Relaxed surfaces of Sc2CO (R-3m)

Miller indices refer to the conventional cell with roughly a = 3.2 Å, c = 15.8 Å. A slab's termination, or an adsorbate's site, needn't be the most stable one. Unless it was free, the lattice is the bulk crystal's, which may come from another functional.

A (10-14) slab (6 C, 6 O and 12 Sc atoms), relaxed in r2SCAN:
24
Lattice="3.2349 0 0 0 6.4693 0 0 0 26.4023" pbc="T T F"
C 1.617 4.812 7.519
O 1.617 1.634 7.574
Sc 0 3.3 7.553
Sc 0 6.421 7.551
O 0 3.235 9.746
Sc 1.617 4.899 9.744
Sc 1.617 1.563 9.794
C 0 6.465 9.77
Sc 0 0.047 12.021
C 1.617 1.618 12.06
Sc 0 3.188 12.096
O 1.617 4.848 12.054
O 0 0.004 14.348
Sc 1.617 1.664 14.306
C 0 3.234 14.343
Sc 1.617 4.805 14.381
Sc 0 3.289 16.608
C 1.617 4.857 16.632
O 1.617 1.618 16.656
Sc 0 6.423 16.659
Sc 1.617 1.553 18.85
O 0 3.219 18.828
C 0 0.04 18.883
Sc 1.617 4.901 18.851

A (10-14) slab with Sc4O2 beyond the crystal's formula (8 C, 10 O and 20 Sc atoms), relaxed in r2SCAN:
38
Lattice="6.4697 0 0 3.2349 6.4693 0 0 0 24.115" pbc="T T F"
C 4.852 1.662 7.467
O 4.852 4.788 7.536
O 8.087 4.839 7.536
Sc 3.325 3.232 7.609
Sc 6.38 3.232 7.609
Sc 6.553 6.445 7.593
Sc 9.622 6.445 7.593
C 0.011 0.023 9.731
C 3.224 0.023 9.731
O 3.226 3.229 9.72
O 6.478 3.229 9.72
Sc 4.852 1.559 9.785
Sc 4.852 4.913 9.829
Sc 8.087 4.884 9.828
Sc 1.617 1.552 9.853
Sc 3.235 6.412 12.038
Sc 6.469 6.412 12.038
O 1.617 1.616 12.05
O 4.852 1.618 12.065
Sc 3.235 3.291 12.077
Sc 6.469 3.291 12.077
C 4.852 4.852 12.057
C 8.087 4.852 12.057
Sc 1.617 1.675 14.33
Sc 4.852 1.682 14.261
Sc 4.852 4.79 14.286
Sc 8.087 4.82 14.287
O 3.243 0.005 14.395
O 6.461 0.005 14.395
C 3.246 3.212 14.384
C 6.459 3.212 14.384
Sc 0.09 0.002 16.506
Sc 3.145 0.002 16.506
Sc 3.152 3.258 16.522
Sc 6.553 3.258 16.522
C 1.617 1.573 16.648
O 4.852 4.916 16.579
O 8.087 4.865 16.579

A (10-14) slab with Sc2 beyond the crystal's formula (10 C, 10 O and 22 Sc atoms), relaxed in r2SCAN:
42
Lattice="3.2349 0 0 0 12.9387 0 0 0 26.4023" pbc="T T F"
O 1.617 1.614 7.546
C 1.617 4.773 7.472
Sc 0 6.218 7.483
Sc 0 0.128 7.59
Sc 0 3.247 7.598
O 0 3.225 9.735
C 0 6.531 9.666
C 0 12.865 9.668
Sc 1.617 1.563 9.828
Sc 1.617 4.949 9.765
Sc 1.617 11.291 9.827
Sc 1.617 8.127 9.883
O 0 9.761 9.952
Sc 0 0.038 12.039
C 1.617 1.598 12.017
O 1.617 4.862 12.021
O 1.617 11.338 12.047
Sc 0 3.192 12.064
Sc 0 6.525 12.051
C 1.617 8.073 12.078
Sc 0 9.656 12.134
Sc 1.617 1.666 14.268
C 0 3.249 14.324
Sc 1.617 8.13 14.339
Sc 1.617 4.797 14.352
O 0 6.46 14.381
C 0 9.724 14.385
Sc 1.617 11.284 14.363
O 0 12.923 14.355
O 1.617 1.561 16.45
Sc 0 3.195 16.519
Sc 0 0.031 16.576
Sc 0 6.373 16.637
Sc 0 9.759 16.575
C 1.617 4.791 16.736
O 1.617 8.097 16.668
C 1.617 11.396 16.734
Sc 1.617 8.075 18.805
Sc 1.617 11.194 18.813
Sc 1.617 5.104 18.919
C 0 6.549 18.93
O 0 9.708 18.857

A (10-14) slab with Sc4O2 beyond the crystal's formula (5 C, 7 O and 14 Sc atoms), relaxed in r2SCAN:
26
Lattice="3.2349 0 0 0 6.4693 0 0 0 28.6896" pbc="T T F"
O 1.617 1.672 7.541
Sc 0 0.135 7.587
Sc 0 3.203 7.64
O 0 3.252 9.726
C 0 6.44 9.701
Sc 1.617 1.587 9.854
Sc 1.617 4.926 9.855
C 1.617 1.607 12.048
O 1.617 4.854 12.028
Sc 0 0.061 12.081
Sc 0 3.19 12.12
O 0 0 14.345
Sc 1.617 1.667 14.323
C 0 3.235 14.345
Sc 1.617 4.803 14.367
Sc 0 3.28 16.57
C 1.617 4.863 16.642
Sc 0 6.409 16.608
O 1.617 1.616 16.662
Sc 1.617 1.544 18.834
Sc 1.617 4.884 18.835
C 0 0.03 18.989
O 0 3.218 18.964
Sc 0 3.267 21.05
O 1.617 4.798 21.149
Sc 0 6.336 21.103
